Relaxed point defects in Sr2Ti6O11N2 (C2/m)

Each is one defect in a periodic cell, named by the atoms that it adds and removes. Nearby atoms may have rearranged, and its site needn't be the most stable one. Unless it was free, the lattice is the bulk crystal's, which may come from another functional.

One O vacancy (N10O54Sr10Ti30, charge +2), loosely relaxed in r2SCAN:
104
Lattice="6.0362 1.9275 9.1119 1.3809 7.7102 -9.0399 -7.417 9.6377 -0.0719" pbc="T T T"
O -6.028 17.338 -9.097
O -1.179 11.551 -8.224
O -4.189 15.424 -8.096
Sr 0.305 9.634 -7.033
Ti -2.507 11.524 -6.913
N -2.853 13.488 -6.863
O 1.867 7.711 -6.322
O -1.057 7.69 -5.64
O -1.065 11.529 -5.605
Ti 3.234 7.71 -5.178
O -3.725 11.551 -5.2
Ti -4.187 13.484 -5.22
O -3.689 15.42 -5.19
O -2.278 17.356 -3.954
Ti -1.851 7.727 -3.922
O -2.345 9.627 -3.93
Ti -1.852 11.533 -3.881
O -2.333 13.471 -3.928
Ti -1.835 15.317 -3.919
O -4.986 13.488 -3.51
O 2.422 11.579 -3.43
O 2.473 7.708 -3.3
O -0.49 7.694 -2.771
O -0.505 3.868 -2.69
O -0.506 11.567 -2.684
O -0.517 15.379 -2.692
Ti 4.095 7.711 -2.364
N -3.159 11.552 -2.251
N -3.107 7.709 -2.224
Ti -3.561 9.618 -2.202
Ti -3.577 13.472 -2.184
N -3.183 15.424 -2.22
N 4.241 9.636 -2.149
Sr -6.334 11.565 -2.1
Ti 3.828 11.586 -2.113
Sr 1.045 5.756 -2.042
Sr 1.034 9.665 -2.042
Sr 1.059 13.496 -1.963
O -1.813 5.789 -1.009
O -1.766 9.631 -1.024
O -1.827 13.486 -0.993
O -1.771 17.349 -1.049
Ti -1.699 3.846 -0.854
Ti -1.615 7.721 -0.88
O -4.856 9.64 -0.863
Ti -1.703 11.555 -0.857
O -4.879 13.47 -0.882
Ti -1.693 15.407 -0.861
Ti 5.723 9.65 -0.795
O 2.536 11.574 -0.805
O 0.259 7.692 -0.309
O -0.001 3.886 -0.003
O -0.008 11.587 0
O 0.014 15.417 -0.016
O -2.419 7.73 0.846
Ti -5.724 9.648 0.78
O -2.573 11.55 0.815
Ti 1.671 3.894 0.862
O 1.893 5.843 0.887
O 4.89 5.818 0.887
O 1.87 9.571 0.884
O 4.871 9.608 0.864
Ti 1.668 11.533 0.869
Ti 1.686 15.408 0.891
O 1.803 1.946 1.028
O 1.802 13.476 1.019
Ti 1.488 7.706 1.149
Sr -1.053 13.492 1.981
Sr -1.231 5.708 2.132
Ti -3.862 7.705 2.089
Sr 6.362 7.713 2.098
Ti -3.904 11.607 2.112
Ti 3.573 5.805 2.192
N -4.269 9.646 2.211
Ti 3.56 9.615 2.175
Sr -1.227 9.702 2.173
N 3.131 11.535 2.243
N 3.133 3.885 2.252
N 3.119 7.709 2.257
O 0.489 3.898 2.668
O 0.452 7.701 2.667
O 0.493 11.52 2.667
O 0.517 15.424 2.666
O -2.422 7.707 3.442
O -2.43 11.606 3.431
O 4.982 5.802 3.504
O 2.324 1.941 3.932
Ti 1.821 3.876 3.889
O 2.311 5.797 3.929
O 2.315 9.626 3.916
Ti 1.83 11.549 3.89
Ti 1.898 7.709 4.016
Ti -3.204 11.677 5.122
O 3.701 3.88 5.195
Ti 4.188 5.793 5.223
O 3.636 7.712 5.157
O 1.018 7.741 5.632
O 1.048 11.536 5.618
O -1.886 11.604 6.349
N 2.878 5.792 6.867
Ti 2.491 7.722 6.985
Sr -0.35 9.627 7.052
O 4.23 3.86 8.109
O 1.177 7.715 8.259

One N vacancy (N9O55Sr10Ti30, charge +3), loosely relaxed in r2SCAN:
104
Lattice="6.0362 1.9275 9.1119 1.3809 7.7102 -9.0399 -7.417 9.6377 -0.0719" pbc="T T T"
O -1.124 11.532 -8.23
O -4.034 15.541 -7.993
Sr 0.307 9.632 -6.958
Ti -2.417 11.516 -6.919
N -2.758 13.49 -6.878
O 2.075 7.706 -6.408
O -1.03 7.706 -5.606
O -1.023 11.537 -5.607
O -3.64 15.493 -5.253
O -3.686 11.589 -5.211
Ti -4.172 13.468 -5.188
Ti 3.151 7.705 -4.918
Ti -1.85 7.714 -3.884
O -2.337 9.643 -3.935
Ti -1.834 11.568 -3.885
O -2.332 13.522 -3.938
Ti -1.853 15.428 -3.901
O -2.475 17.343 -3.912
O 2.405 11.531 -3.473
O -4.989 13.537 -3.524
O 2.252 7.69 -3.398
O -0.532 3.855 -2.666
O -0.53 7.694 -2.666
O -0.499 11.59 -2.683
O -0.53 15.439 -2.65
Sr -6.337 11.577 -2.251
N -3.15 11.575 -2.259
N -3.174 7.713 -2.248
Ti -3.556 9.645 -2.223
N 4.19 9.631 -2.173
Ti -3.554 13.486 -2.175
N -3.175 15.416 -2.226
Ti 3.828 11.572 -2.123
Sr 1.083 13.485 -2.077
Sr 1.025 5.787 -1.98
Ti 3.866 7.686 -2.006
Sr 1.024 9.638 -1.981
O -1.754 9.639 -1.083
O -1.845 5.774 -0.965
O -1.832 13.501 -0.962
O -1.918 17.353 -0.999
Ti -1.708 3.85 -0.903
O -4.903 9.652 -0.934
Ti 5.632 9.662 -0.863
O -4.88 13.421 -0.886
Ti -1.678 15.41 -0.894
Ti -1.714 7.727 -0.843
O 2.491 7.687 -0.798
Ti -1.696 11.537 -0.848
O 2.505 11.59 -0.831
O 0.021 3.718 0.005
O -0.03 7.613 0.035
O -0.016 11.649 0.024
O 0.021 15.598 0.034
O 7.384 9.607 0.052
Ti -5.876 9.637 0.667
Ti 1.665 3.856 0.835
O -2.561 7.896 0.825
O -2.557 11.399 0.818
O -2.506 15.435 0.818
Ti 1.686 15.417 0.829
Ti 1.66 7.713 0.895
O 4.889 9.651 0.882
Ti 1.682 11.568 0.861
O 1.822 5.729 1.015
O 1.774 9.637 0.993
O -5.431 11.45 1.047
O 1.819 13.542 1.015
Sr -1.008 5.755 1.968
Sr -0.99 13.515 1.956
Ti -3.828 7.539 2.145
Sr 6.354 7.71 2.121
Sr -0.977 9.641 2.059
Ti -3.833 11.738 2.135
N 3.27 3.859 2.234
Ti 3.614 5.832 2.184
N 3.16 7.713 2.235
Ti 3.592 9.639 2.197
N 3.166 11.563 2.225
O 0.566 3.817 2.657
O 0.521 7.675 2.681
O 0.523 11.6 2.671
O 0.568 15.456 2.672
O 5.008 5.806 3.513
O -2.415 7.865 3.459
O -2.422 11.409 3.452
O 2.389 1.85 3.855
Ti 1.86 3.876 3.919
O 2.347 5.761 3.91
Ti 1.861 7.712 3.897
O 2.326 9.638 3.907
Ti 1.865 11.567 3.878
Ti -3.252 11.552 5.122
O 3.684 3.829 5.164
Ti 4.177 5.788 5.209
O 3.685 7.705 5.19
O 1.037 7.698 5.596
O 1.043 11.587 5.577
O -1.941 11.535 6.377
N 2.861 5.78 6.858
Ti 2.475 7.724 6.906
Sr -0.27 9.63 6.87
O 4.164 3.843 8.065
O 1.152 7.757 8.224

One N vacancy (N9O55Sr10Ti30, charge +1), loosely relaxed in r2SCAN:
104
Lattice="6.0362 1.9275 9.1119 1.3809 7.7102 -9.0399 -7.417 9.6377 -0.0719" pbc="T T T"
O -1.151 11.55 -8.234
O -4.133 15.474 -8.059
Sr 0.291 9.634 -7.018
Ti -2.455 11.566 -6.915
N -2.812 13.527 -6.875
O 1.935 7.711 -6.384
O -1.047 7.706 -5.613
O -1.027 11.562 -5.613
O -3.68 11.586 -5.203
Ti -4.167 13.506 -5.214
O -3.693 15.46 -5.226
Ti 3.172 7.708 -5.07
Ti -1.846 7.707 -3.885
O -2.332 9.642 -3.934
Ti -1.834 11.578 -3.895
O -2.325 13.518 -3.94
Ti -1.85 15.438 -3.893
O -2.407 17.347 -3.907
O 2.424 11.554 -3.455
O -4.983 13.502 -3.519
O 2.361 7.703 -3.404
O -0.508 3.86 -2.675
O -0.51 7.693 -2.678
O -0.495 11.589 -2.684
O -0.511 15.432 -2.672
N -3.161 7.711 -2.253
N -3.148 11.574 -2.26
Ti -3.551 9.645 -2.221
N 4.238 9.634 -2.176
Sr -6.337 11.572 -2.159
Ti -3.562 13.495 -2.191
N -3.162 15.419 -2.242
Ti 3.846 7.696 -2.096
Ti 3.841 11.567 -2.137
Sr 1.051 5.791 -1.967
Sr 1.043 9.634 -1.989
Sr 1.073 13.492 -2.01
O -1.748 9.64 -1.087
O -1.829 5.783 -0.968
O -1.821 13.493 -0.965
O -1.859 17.349 -1.005
Ti -1.691 3.845 -0.881
Ti -1.707 7.727 -0.852
O -4.872 9.643 -0.9
Ti -1.698 11.552 -0.862
O -4.876 13.462 -0.888
Ti -1.684 15.424 -0.873
O 2.53 7.705 -0.789
Ti 5.674 9.643 -0.825
O 2.53 11.565 -0.821
O 0.012 3.786 0.001
O -0.014 7.644 0.02
O -0.007 11.623 0.016
O 0.012 15.498 0.01
O 7.401 9.618 0.085
Ti -5.792 9.639 0.736
O -2.572 7.873 0.811
O -2.566 11.417 0.81
O -2.532 15.427 0.812
Ti 1.699 3.831 0.875
Ti 1.686 7.701 0.885
O 4.861 9.642 0.878
Ti 1.695 11.574 0.866
Ti 1.707 15.444 0.87
O 1.822 5.749 1.009
O 1.777 9.636 1.016
O 1.826 13.52 1.005
O 1.902 1.873 1.052
Sr -1.034 13.507 1.942
Sr -1.044 5.766 1.962
Ti -3.866 7.689 2.141
Sr 6.337 7.713 2.085
Sr -1.004 9.64 2.05
Ti -3.862 11.589 2.134
N 3.215 3.82 2.24
Ti 3.581 5.781 2.2
N 3.164 7.701 2.247
Ti 3.56 9.636 2.204
N 3.167 11.572 2.238
O 0.537 3.828 2.659
O 0.514 7.672 2.687
O 0.517 11.605 2.677
O 0.542 15.439 2.665
O -2.436 7.865 3.439
O -2.437 11.411 3.437
O 5.007 5.781 3.506
O 2.346 1.885 3.887
Ti 1.865 3.837 3.895
O 2.355 5.763 3.916
Ti 1.859 7.698 3.896
O 2.324 9.637 3.913
Ti 1.866 11.578 3.88
Ti -3.237 11.547 5.14
O 3.703 3.833 5.171
Ti 4.189 5.782 5.213
O 3.697 7.704 5.187
O 1.046 7.704 5.607
O 1.051 11.583 5.592
O -1.905 11.545 6.368
N 2.876 5.778 6.855
Ti 2.478 7.712 6.916
Sr -0.278 9.633 6.956
O 4.204 3.849 8.087
O 1.165 7.732 8.229

One N vacancy (N9O55Sr10Ti30, charge +2, atomic moments summing to 0.6 μB), loosely relaxed in r2SCAN:
104
Lattice="6.0362 1.9275 9.1119 1.3809 7.7102 -9.0399 -7.417 9.6377 -0.0719" pbc="T T T"
O -1.141 11.539 -8.232
O -4.098 15.492 -8.025
Sr 0.303 9.633 -6.983
Ti -2.438 11.543 -6.916
N -2.788 13.513 -6.873
O 1.999 7.709 -6.391
O -1.037 7.707 -5.611
O -1.025 11.547 -5.61
O -3.683 11.586 -5.204
Ti -4.174 13.486 -5.199
O -3.672 15.467 -5.234
Ti 3.166 7.706 -4.99
Ti -1.847 7.711 -3.884
O -2.334 9.642 -3.932
Ti -1.833 11.573 -3.892
O -2.329 13.518 -3.937
Ti -1.854 15.431 -3.9
O -2.444 17.346 -3.916
O 2.416 11.54 -3.461
O -4.988 13.513 -3.519
O 2.314 7.701 -3.403
O -0.52 3.858 -2.669
O -0.517 7.695 -2.673
O -0.497 11.589 -2.683
O -0.523 15.439 -2.661
N -3.164 7.713 -2.251
N -3.148 11.573 -2.258
Ti -3.555 9.645 -2.221
N 4.22 9.633 -2.17
Sr -6.334 11.569 -2.208
Ti -3.556 13.49 -2.182
N -3.172 15.419 -2.234
Ti 3.837 11.571 -2.129
Sr 1.041 5.792 -1.972
Ti 3.86 7.692 -2.049
Sr 1.044 9.636 -2
Sr 1.077 13.489 -2.041
O -1.744 9.64 -1.079
O -1.845 5.778 -0.972
O -1.833 13.499 -0.969
O -1.889 17.351 -1.008
Ti -1.701 3.849 -0.892
Ti -1.705 7.728 -0.85
O -4.877 9.647 -0.905
Ti -1.693 11.544 -0.858
O -4.881 13.441 -0.888
Ti -1.683 15.416 -0.885
O 2.512 7.701 -0.796
Ti 5.661 9.655 -0.842
O 2.52 11.576 -0.825
O 0.014 3.783 0.007
O -0.021 7.601 0.028
O -0.01 11.662 0.019
O 0.015 15.528 0.022
O -0.012 19.241 -0.004
Ti -5.83 9.636 0.711
O -2.565 7.875 0.814
O -2.562 11.416 0.809
O -2.521 15.433 0.815
Ti 1.696 15.429 0.848
Ti 1.681 3.846 0.852
Ti 1.673 7.71 0.891
O 4.88 9.647 0.88
Ti 1.687 11.569 0.863
O 1.832 5.741 1.015
O 1.77 9.637 1.001
O 1.829 13.532 1.015
O 1.924 1.857 1.084
Sr -1.015 13.506 1.937
Sr -1.025 5.764 1.952
Ti -3.852 7.619 2.139
Sr 6.351 7.712 2.103
Sr -1.006 9.64 2.062
Ti -3.857 11.654 2.127
N 3.239 3.832 2.238
Ti 3.596 5.803 2.193
N 3.164 7.707 2.24
Ti 3.58 9.637 2.202
N 3.165 11.568 2.232
O 0.548 3.831 2.66
O 0.518 7.676 2.682
O 0.518 11.6 2.675
O 0.551 15.439 2.67
O -2.428 7.865 3.449
O -2.434 11.41 3.441
O 5.009 5.794 3.51
O 2.361 1.875 3.877
Ti 1.86 3.855 3.907
O 2.351 5.762 3.915
Ti 1.859 7.704 3.897
O 2.33 9.638 3.91
Ti 1.865 11.572 3.877
Ti -3.244 11.552 5.128
O 3.695 3.833 5.169
Ti 4.186 5.785 5.209
O 3.692 7.705 5.189
O 1.042 7.705 5.601
O 1.049 11.583 5.587
O -1.922 11.539 6.37
N 2.867 5.778 6.857
Ti 2.479 7.718 6.913
Sr -0.272 9.635 6.918
O 4.192 3.848 8.078
O 1.158 7.745 8.226

One Sr vacancy (N10O55Sr9Ti30, charge -2), loosely relaxed in r2SCAN:
104
Lattice="6.0362 1.9275 9.1119 1.3809 7.7102 -9.0399 -7.417 9.6377 -0.0719" pbc="T T T"
O -1.143 11.602 -8.232
O -4.276 15.426 -8.085
Sr 0.324 9.662 -7.092
Ti -2.464 11.583 -6.923
N -2.895 13.504 -6.848
O 1.853 7.714 -6.354
O -1.032 7.709 -5.617
O -1.032 11.574 -5.61
Ti 3.205 7.711 -5.152
O -3.679 11.567 -5.193
Ti -4.192 13.487 -5.22
O -3.731 15.424 -5.177
Ti -1.83 7.707 -3.882
O -2.328 9.638 -3.94
Ti -1.834 11.578 -3.893
O -2.357 13.487 -3.91
Ti -1.867 15.436 -3.88
O -2.322 17.35 -3.934
O -5.003 13.458 -3.505
O 2.42 7.734 -3.424
O 2.413 11.555 -3.433
O -0.508 3.836 -2.684
O -0.466 7.718 -2.717
O -0.478 11.563 -2.708
O -0.509 15.428 -2.681
N -3.125 7.72 -2.259
N -3.175 15.422 -2.251
Ti -3.559 9.638 -2.23
N 4.261 9.64 -2.175
N -3.143 11.552 -2.245
Ti -3.568 13.475 -2.206
Ti 3.822 7.706 -2.101
Ti 3.821 11.577 -2.113
Sr 1.087 9.639 -2.017
Sr -6.356 11.568 -2.025
Sr 1.027 5.794 -1.874
Sr 1.024 13.479 -1.877
O -1.803 5.773 -1.077
O -1.816 13.502 -1.069
O -1.733 9.636 -1.043
O -1.806 17.346 -0.997
Ti -1.695 3.874 -0.886
O -4.845 9.619 -0.876
O -4.865 13.46 -0.878
Ti -1.692 15.399 -0.881
Ti -1.683 7.738 -0.819
O 2.544 7.725 -0.797
Ti 5.724 9.638 -0.815
Ti -1.685 11.534 -0.829
O 2.532 11.546 -0.803
O 0.013 0.033 -0.023
O 0.014 3.862 -0.025
O 0.016 7.482 -0.047
O 0.012 11.803 -0.045
O 0.01 15.379 -0.023
O -2.622 7.617 0.753
Ti -5.722 9.634 0.794
O -2.618 11.656 0.751
O -2.526 15.398 0.812
Ti 1.708 3.848 0.89
Ti 1.638 7.737 0.943
O 4.9 9.634 0.883
Ti 1.646 11.544 0.93
Ti 1.706 15.429 0.885
O 1.787 1.921 1.015
O 1.887 5.769 0.981
O 1.826 9.637 0.963
O 1.893 13.507 0.971
Sr -1.089 5.864 2.016
Sr 6.359 7.685 2.044
Sr -1.08 13.407 1.996
Ti 3.568 5.769 2.188
Ti -3.805 7.74 2.164
N 3.179 7.713 2.239
N -4.294 9.635 2.197
Ti 3.593 9.637 2.204
Ti -3.797 11.531 2.159
N 3.183 11.566 2.232
N 3.147 3.845 2.267
O 0.579 7.608 2.648
O 0.575 11.67 2.643
O 0.503 3.879 2.673
O 0.5 15.389 2.671
O 5 5.776 3.509
O -2.464 7.56 3.459
O -2.458 11.715 3.456
O 2.312 1.925 3.931
Ti 1.85 3.853 3.89
O 2.354 5.782 3.931
Ti 1.872 7.715 3.897
O 2.346 9.643 3.9
Ti 1.874 11.567 3.872
O 3.679 3.861 5.204
Ti 4.182 5.768 5.211
O 3.706 7.708 5.175
Ti -3.247 11.563 5.157
O 1.051 7.743 5.6
O 1.055 11.567 5.599
O -1.889 11.57 6.362
N 2.861 5.788 6.865
Ti 2.475 7.723 6.91
Sr -0.306 9.634 6.989
O 4.215 3.86 8.115
O 1.172 7.76 8.227

One Ti vacancy (N10O55Sr10Ti29, charge -4), loosely relaxed in r2SCAN:
104
Lattice="6.0362 1.9275 9.1119 1.3809 7.7102 -9.0399 -7.417 9.6377 -0.0719" pbc="T T T"
O -1.145 11.607 -8.223
O -4.468 15.406 -8.184
Sr 0.363 9.632 -7.241
Ti -2.459 11.575 -6.928
N -2.934 13.496 -6.859
O 1.908 7.733 -6.478
O -1.033 7.662 -5.584
O -1.033 11.599 -5.592
O -3.69 11.55 -5.178
Ti -4.198 13.466 -5.223
O -3.754 15.407 -5.185
Ti 3.196 7.715 -5.078
O -2.336 17.336 -4.118
Ti -1.833 7.714 -3.851
O -2.3 9.63 -3.92
Ti -1.838 11.566 -3.891
O -2.338 13.479 -3.917
Ti -1.953 15.497 -3.816
O 2.063 7.707 -3.747
O -4.982 13.481 -3.511
O 2.45 11.571 -3.45
O -0.49 3.864 -2.661
O -0.491 11.549 -2.661
O -0.524 15.465 -2.671
O -0.511 7.718 -2.591
Sr 1.381 5.889 -2.211
N -3.148 7.709 -2.247
Sr 1.385 9.531 -2.224
Ti -3.587 9.636 -2.184
N 4.301 9.646 -2.177
N -3.145 11.544 -2.247
Ti -3.497 13.513 -2.196
N -3.128 15.413 -2.243
Ti 3.934 11.52 -2.121
Sr -6.385 11.565 -1.949
Sr 1.028 13.479 -1.883
O -1.79 5.782 -0.969
O -1.834 9.637 -0.95
O -1.854 13.483 -1.011
Ti -1.662 3.869 -0.901
Ti -1.683 7.707 -0.856
Ti 5.713 9.532 -0.86
O -4.892 9.599 -0.904
Ti -1.674 11.552 -0.896
Ti -1.731 15.515 -0.928
O 2.546 3.898 -0.821
O 2.273 7.713 -0.843
O 2.543 11.533 -0.825
O -1.251 17.34 -0.734
O 0.008 0.375 -0.052
O 0.002 3.698 0.035
O 0.006 11.713 0.036
O -0.007 15.042 0.024
O -0.172 7.741 0.287
O -2.7 7.662 0.744
Ti 1.666 7.721 0.776
Ti -5.774 9.649 0.84
Ti 1.723 11.541 0.848
O -2.523 11.565 0.803
Ti 1.729 3.877 0.856
O 4.84 5.842 0.859
O 4.869 9.576 0.872
Ti 1.633 15.415 0.867
O 1.894 1.954 1.004
O 1.906 13.466 1.021
O 1.738 5.782 1.073
O 1.766 9.655 1.075
Sr -1.073 13.476 1.86
Sr -1.037 5.815 1.991
Sr 6.364 7.712 2.03
Sr -1.069 9.618 1.984
N -4.243 9.619 2.091
Ti -3.827 11.547 2.132
N 3.18 3.878 2.246
Ti 3.565 5.814 2.207
Ti -3.836 7.706 2.183
Ti 3.591 9.614 2.218
N 3.12 7.719 2.258
N 3.192 11.555 2.257
O 0.502 3.849 2.695
O 0.504 11.568 2.698
O 0.466 15.377 2.699
O 0.417 7.731 2.862
O -2.45 7.66 3.41
O -2.441 11.579 3.43
O 4.99 5.835 3.507
O 2.322 1.937 3.918
Ti 1.861 3.865 3.885
O 2.344 5.796 3.945
Ti 1.843 7.718 3.9
Ti 1.865 11.561 3.878
O 2.356 9.642 3.951
O 3.723 3.869 5.19
Ti 4.187 5.78 5.234
O 3.718 7.719 5.22
Ti -3.306 11.476 5.194
O 1.056 11.554 5.595
O 1.051 7.719 5.655
O -1.891 11.504 6.352
N 2.9 5.802 6.864
Ti 2.466 7.704 6.919
Sr -0.301 9.642 7.069
O 4.168 3.869 8.124
O 1.159 7.721 8.251

One Ti vacancy (N10O55Sr10Ti29, charge -3, atomic moments summing to 0.7 μB), loosely relaxed in r2SCAN:
104
Lattice="6.0362 1.9275 9.1119 1.3809 7.7102 -9.0399 -7.417 9.6377 -0.0719" pbc="T T T"
O -1.143 11.584 -8.227
O -4.486 15.408 -8.184
Sr 0.334 9.638 -7.145
Ti -2.466 11.58 -6.928
N -2.927 13.501 -6.863
O 1.906 7.738 -6.473
O -1.033 7.67 -5.576
O -1.028 11.594 -5.592
O -3.68 11.554 -5.187
Ti -4.199 13.478 -5.218
O -3.762 15.417 -5.182
Ti 3.177 7.73 -5.061
O -2.336 17.36 -4.082
O -2.304 9.629 -3.916
Ti -1.846 11.568 -3.894
O -2.343 13.488 -3.916
Ti -1.839 7.704 -3.846
Ti -1.962 15.503 -3.801
O 2.058 7.762 -3.726
O 2.425 11.563 -3.463
O -4.986 13.476 -3.515
O -0.503 3.866 -2.666
O -0.5 11.556 -2.662
O -0.531 15.46 -2.664
O -0.517 7.704 -2.595
Sr 1.388 5.918 -2.176
N -3.157 7.701 -2.249
Ti -3.586 9.634 -2.184
Sr 1.266 9.573 -2.182
N 4.338 9.65 -2.174
N -3.153 11.54 -2.247
Ti -3.506 13.503 -2.19
N -3.122 15.408 -2.235
Ti 3.863 11.627 -2.122
Sr -6.366 11.571 -1.993
Sr 1.012 13.509 -1.9
O -1.805 5.762 -0.98
O -1.828 9.628 -0.964
O -1.866 13.478 -1.002
Ti -1.655 3.851 -0.884
O 2.347 7.777 -0.855
O -4.906 9.587 -0.908
Ti -1.677 11.55 -0.89
Ti -1.726 15.494 -0.908
O 2.531 3.892 -0.833
Ti -1.686 7.697 -0.846
Ti 5.79 9.515 -0.768
O 2.513 11.527 -0.837
O -1.251 17.343 -0.737
O 0.005 0.418 -0.047
O -0.009 3.676 0.022
O 0.002 11.675 0.031
O -0.009 15.035 0.024
O -0.126 7.728 0.216
O -2.66 7.66 0.768
Ti 1.701 7.729 0.754
Ti -5.758 9.639 0.844
O -2.521 11.552 0.804
Ti 1.727 3.865 0.857
O 4.852 5.853 0.87
O 4.893 9.571 0.898
Ti 1.712 11.547 0.868
Ti 1.627 15.419 0.871
O 1.918 1.947 0.992
O 1.77 5.782 1.027
O 1.911 13.465 1.016
O 1.782 9.656 1.07
Sr -1.089 13.481 1.882
Sr -1.042 5.814 1.993
Sr -1.059 9.614 1.98
Sr 6.356 7.697 2.101
N -4.243 9.615 2.086
Ti -3.843 11.536 2.106
N 3.182 3.871 2.233
Ti 3.553 5.805 2.197
Ti -3.828 7.707 2.201
Ti 3.58 9.615 2.233
N 3.128 7.715 2.257
N 3.194 11.554 2.258
O 0.519 3.849 2.675
O 0.516 11.574 2.687
O 0.472 15.376 2.693
O 0.422 7.719 2.842
O -2.452 7.678 3.421
O -2.416 11.577 3.411
O 4.992 5.799 3.513
O 2.34 1.938 3.901
Ti 1.87 3.849 3.882
O 2.348 5.784 3.933
Ti 1.838 7.708 3.893
O 2.351 9.637 3.944
Ti 1.872 11.562 3.882
Ti -3.235 11.461 5.138
O 3.7 3.847 5.21
Ti 4.191 5.778 5.222
O 3.718 7.705 5.219
O 1.047 7.714 5.646
O 1.057 11.558 5.591
O -1.87 11.519 6.341
N 2.859 5.792 6.864
Ti 2.457 7.714 6.924
Sr -0.289 9.635 7.032
O 4.121 3.843 8.054
O 1.151 7.732 8.248

One interstitial O atom (N10O56Sr10Ti30, charge -2), loosely relaxed in r2SCAN:
106
Lattice="6.0362 1.9275 9.1119 1.3809 7.7102 -9.0399 -7.417 9.6377 -0.0719" pbc="T T T"
O -1.147 11.664 -8.211
O -4.407 15.432 -8.132
Sr 0.257 9.671 -7.122
Ti -2.519 11.64 -6.871
N -2.951 13.547 -6.894
O 1.908 7.849 -6.439
O -1.029 7.737 -5.619
O -1.012 11.632 -5.606
Ti 3.213 7.742 -5.187
O -3.619 11.496 -5.199
O -3.557 15.512 -5.187
Ti -4.772 13.98 -5.148
O 1.371 5.539 -4.765
Ti -1.824 7.708 -3.909
O -2.315 9.617 -3.928
Ti -1.88 11.598 -3.937
O -2.254 13.494 -3.852
Ti -1.82 15.393 -3.899
O -2.276 17.368 -3.923
O 2.418 11.541 -3.464
O 2.476 7.832 -3.44
O -4.989 13.284 -3.442
O -0.506 3.79 -2.673
O -0.471 7.733 -2.697
O -0.527 11.541 -2.669
O -0.453 15.418 -2.741
Sr 1.108 5.763 -2.333
N -3.106 7.686 -2.258
N -3.139 15.423 -2.298
Ti 3.901 7.723 -2.178
Ti -3.555 9.602 -2.205
N 4.287 9.639 -2.181
N -3.169 11.535 -2.241
Ti -3.511 13.471 -2.201
Ti 3.852 11.558 -2.133
Sr 1.086 9.632 -1.986
Sr -6.319 11.554 -1.987
Sr 1.04 13.493 -1.909
O -1.684 5.775 -1.015
O -1.824 9.625 -1.013
O -1.854 13.472 -1.004
O -1.706 17.348 -1.048
Ti -1.647 7.673 -0.893
O -4.864 9.551 -0.899
Ti -1.671 11.528 -0.933
O 2.523 11.539 -0.85
Ti -1.673 15.426 -0.858
Ti -1.693 3.86 -0.841
O 2.562 3.94 -0.819
O 2.59 7.671 -0.825
Ti 5.742 9.643 -0.801
O 0.032 15.221 -0.171
O 0.019 0.244 -0.068
O -0.004 3.616 0.01
O 0.025 7.916 0.005
O 0.015 11.588 -0.004
Ti 1.701 3.856 0.829
O -2.52 7.669 0.781
Ti 1.725 7.68 0.816
Ti -5.741 9.627 0.794
O -2.517 11.524 0.793
O 4.881 5.806 0.866
O 4.901 9.579 0.875
O -5.47 11.57 0.856
Ti 1.733 11.571 0.883
O 1.903 13.486 0.947
Ti 1.659 15.43 0.922
O 1.699 5.78 1.034
O 1.867 9.64 1.002
Sr -0.997 9.629 1.886
Sr -1.107 13.415 1.909
Sr -1.028 5.773 2.055
Ti -3.79 7.69 2.15
N -4.26 9.62 2.136
Ti -3.84 11.544 2.072
N 3.166 3.853 2.214
Ti 3.571 5.758 2.221
N 3.167 7.693 2.229
Sr 6.267 7.723 2.234
Ti 3.562 9.648 2.182
N 3.228 11.575 2.201
O 0.384 15.271 2.447
O 0.566 11.57 2.637
O 0.509 3.811 2.67
O 0.513 7.734 2.683
O -2.365 7.673 3.395
O -2.397 11.583 3.413
O 4.958 5.721 3.498
O 2.373 1.923 3.89
Ti 1.85 3.838 3.881
O 2.315 5.775 3.904
Ti 1.877 7.72 3.857
O 2.38 9.628 3.896
Ti 1.903 11.601 3.895
Ti -3.194 11.568 5.117
O 3.683 3.852 5.18
Ti 4.183 5.772 5.247
O 3.745 7.694 5.168
O 1.064 7.736 5.588
O 1.064 11.51 5.585
O -1.86 11.603 6.338
N 2.879 5.792 6.862
Ti 2.44 7.712 6.894
Sr -0.327 9.625 7.024
O 4.107 3.861 8.14
O 1.189 7.763 8.222
